Relaxed structures: F-43m TiPtGe(110) on R-3m CuAlO2(01-12)

2 cells of TiPtGe(110) on 3 of CuAlO2(01-12), with [001] along [01-1-1]; the film is strained by +1.3% and −0.9% in the plane and +0.1% along its normal. The learned potential PET-MAD placed the film on the substrate, for up to three pairs of terminations. DFT then relaxed up to 6 Å on each side of the interface, with the rest of the substrate held and the rest of the film rigid, and the same atoms of each slab alone.

The interface (24 Al, 24 Cu, 22 Ge, 48 O, 22 Pt and 22 Ti atoms), relaxed in r2SCAN+rVV10:
162
Lattice="0 5.8806 0 -8.5029 0 0 0 0 53.76" pbc="T T F"
O -7.087 2.818 6.588
O -4.253 2.818 6.588
O -1.418 2.818 6.588
Cu -7.086 1.032 7.077
Cu -4.251 1.032 7.077
Cu -1.417 1.032 7.077
Al -5.669 3.791 7.153
Al -2.835 3.791 7.153
Al -0.001 3.791 7.153
O -7.087 5.087 7.498
O -4.252 5.087 7.498
O -1.418 5.087 7.498
O -5.67 3.541 8.986
O -2.835 3.541 8.986
O -0.001 3.541 8.986
Al -7.087 4.711 9.428
Al -4.253 4.711 9.428
Al -1.418 4.711 9.428
Cu -8.502 1.752 9.458
Cu -5.668 1.752 9.458
Cu -2.833 1.752 9.458
O -5.669 5.853 9.936
O -2.835 5.853 9.936
O 0 5.853 9.936
O -7.086 4.255 11.284
O -4.252 4.255 11.284
O -1.417 4.255 11.284
Cu -7.086 2.466 11.793
Cu -4.252 2.466 11.793
Cu -1.417 2.466 11.793
Al -5.669 5.406 11.793
Al -2.834 5.406 11.793
Al 0 5.406 11.793
O -7.086 0.677 12.312
O -4.252 0.677 12.312
O -1.417 0.677 12.312
O -5.669 4.937 13.633
O -2.834 4.937 13.633
O 0 4.937 13.633
Al -7.086 0.208 14.151
Al -4.252 0.208 14.151
Al -1.417 0.208 14.151
Cu -5.669 3.148 14.151
Cu -2.834 3.148 14.151
Cu 0 3.148 14.151
O -5.669 1.36 14.669
O -2.834 1.36 14.669
O 0 1.36 14.669
O -7.086 5.62 15.991
O -4.252 5.62 15.991
O -1.417 5.62 15.991
Al -5.669 0.891 16.509
Al -2.834 0.891 16.509
Al 0 0.891 16.509
Cu -7.086 3.832 16.509
Cu -4.252 3.832 16.509
Cu -1.417 3.832 16.509
O -7.086 2.043 17.027
O -4.252 2.043 17.027
O -1.417 2.043 17.027
O -5.669 0.422 18.348
O -2.834 0.422 18.348
O 0 0.422 18.348
Al -7.086 1.574 18.866
Al -4.252 1.574 18.866
Al -1.417 1.574 18.866
Cu -5.669 4.515 18.866
Cu -2.834 4.515 18.866
Cu 0 4.515 18.866
O -8.499 2.724 19.387
O -5.668 2.728 19.399
O -2.838 2.723 19.388
O -7.08 1.091 20.708
O -4.256 1.091 20.708
O -1.417 1.087 20.703
Cu -1.418 5.173 21.143
Al -8.493 2.218 21.224
Al -5.668 2.237 21.247
Al -2.843 2.218 21.224
Cu -7.077 5.18 21.187
Cu -4.257 5.179 21.187
O -1.417 3.406 21.699
O -7.097 3.419 21.76
O -4.238 3.417 21.762
O -8.5 1.776 23.067
O -5.669 1.772 23.07
O -2.833 1.772 23.069
Al -1.413 2.927 23.458
Al -7.114 2.929 23.569
Al -4.225 2.926 23.57
Cu -5.692 0.107 24.144
O -5.669 3.981 24.149
O -2.736 3.972 24.283
O -0.097 3.972 24.296
Cu -2.678 0.226 24.429
Cu -0.061 0.26 24.513
Ti -1.434 4.181 25.968
Ti -5.689 4.096 26.11
Ge -5.688 1.058 26.242
Ge -1.445 1.112 26.289
Pt -7.809 2.547 26.288
Pt -3.569 2.559 26.296
Ti -7.799 1.063 28.263
Ti -3.58 1.065 28.265
Ge -7.82 4.054 28.287
Ge -3.557 4.06 28.293
Pt -5.689 5.469 28.343
Pt -1.437 5.455 28.306
Ge -5.689 1.074 30.402
Ge -1.437 1.062 30.383
Pt -7.817 2.53 30.373
Pt -3.559 2.53 30.374
Ti -5.689 3.979 30.386
Ti -1.436 3.984 30.375
Ti -7.814 1.052 32.477
Ti -3.563 1.052 32.477
Ge -7.814 4.005 32.477
Ge -3.562 4.005 32.477
Pt -5.688 5.467 32.477
Pt -1.437 5.467 32.477
Ge -5.688 1.065 34.578
Ge -1.437 1.065 34.578
Pt -7.814 2.527 34.578
Pt -3.562 2.527 34.578
Ti -5.688 3.992 34.578
Ti -1.437 3.992 34.578
Ti -7.814 1.052 36.678
Ti -3.563 1.052 36.678
Ge -7.814 4.005 36.678
Ge -3.562 4.005 36.678
Pt -5.688 5.467 36.678
Pt -1.437 5.467 36.678
Ge -5.688 1.065 38.779
Ge -1.437 1.065 38.779
Pt -7.814 2.527 38.779
Pt -3.562 2.527 38.779
Ti -5.688 3.992 38.779
Ti -1.437 3.992 38.779
Ti -7.814 1.052 40.879
Ti -3.563 1.052 40.879
Ge -7.814 4.005 40.879
Ge -3.562 4.005 40.879
Pt -5.688 5.467 40.879
Pt -1.437 5.467 40.879
Ge -5.688 1.071 42.962
Ge -1.436 1.071 42.962
Pt -7.815 2.534 42.98
Pt -3.564 2.534 42.98
Ti -5.688 3.995 42.964
Ti -1.436 3.995 42.964
Ge -7.812 4.028 45.046
Ge -3.561 4.028 45.046
Pt -5.689 5.455 45.047
Pt -1.438 5.455 45.047
Ti -7.812 1.041 45.085
Ti -3.561 1.041 45.085
Pt -7.812 2.507 47.042
Pt -3.561 2.507 47.042
Ti -5.685 3.963 47.109
Ti -1.434 3.963 47.109
Ge -5.687 1.08 47.205
Ge -1.435 1.08 47.205

The strained slab of F-43m TiPtGe(110) alone (22 Ge, 22 Pt and 22 Ti atoms), relaxed in r2SCAN+rVV10:
66
Lattice="0 5.8806 0 -8.5029 0 0 0 0 34.56" pbc="T T F"
Ge -5.683 0.917 6.733
Ge -1.431 0.917 6.733
Ti -5.683 3.898 6.833
Ti -1.431 3.898 6.833
Pt -7.809 2.429 6.911
Pt -3.557 2.429 6.911
Ti -7.809 0.901 8.855
Ti -3.557 0.901 8.855
Ge -7.809 3.891 8.906
Ge -3.557 3.891 8.906
Pt -5.683 5.3 8.908
Pt -1.431 5.3 8.909
Ge -5.683 0.929 10.985
Ge -1.431 0.929 10.985
Pt -7.809 2.39 10.983
Pt -3.557 2.39 10.983
Ti -5.683 3.84 10.992
Ti -1.431 3.84 10.992
Ti -7.809 0.912 13.081
Ti -3.557 0.912 13.081
Ge -7.809 3.865 13.081
Ge -3.557 3.865 13.081
Pt -5.683 5.328 13.081
Pt -1.432 5.328 13.081
Ge -5.683 0.925 15.181
Ge -1.432 0.925 15.181
Pt -7.809 2.388 15.181
Pt -3.557 2.388 15.181
Ti -5.683 3.852 15.181
Ti -1.432 3.852 15.181
Ti -7.809 0.912 17.282
Ti -3.557 0.912 17.282
Ge -7.809 3.865 17.282
Ge -3.557 3.865 17.282
Pt -5.683 5.328 17.282
Pt -1.432 5.328 17.282
Ge -5.683 0.925 19.382
Ge -1.432 0.925 19.382
Pt -7.809 2.388 19.383
Pt -3.557 2.388 19.383
Ti -5.683 3.852 19.382
Ti -1.432 3.852 19.382
Ti -7.809 0.912 21.483
Ti -3.557 0.912 21.483
Ge -7.809 3.865 21.483
Ge -3.557 3.865 21.483
Pt -5.683 5.328 21.483
Pt -1.432 5.328 21.483
Ge -5.683 0.931 23.566
Ge -1.431 0.931 23.566
Pt -7.81 2.394 23.583
Pt -3.559 2.394 23.583
Ti -5.682 3.855 23.567
Ti -1.431 3.855 23.567
Ge -7.807 3.889 25.649
Ge -3.556 3.889 25.649
Ti -7.807 0.901 25.689
Ti -3.556 0.901 25.689
Pt -5.684 5.315 25.65
Pt -1.433 5.315 25.65
Pt -7.807 2.367 27.646
Pt -3.556 2.367 27.646
Ti -5.68 3.823 27.713
Ti -1.429 3.823 27.713
Ge -5.681 0.94 27.809
Ge -1.43 0.94 27.809
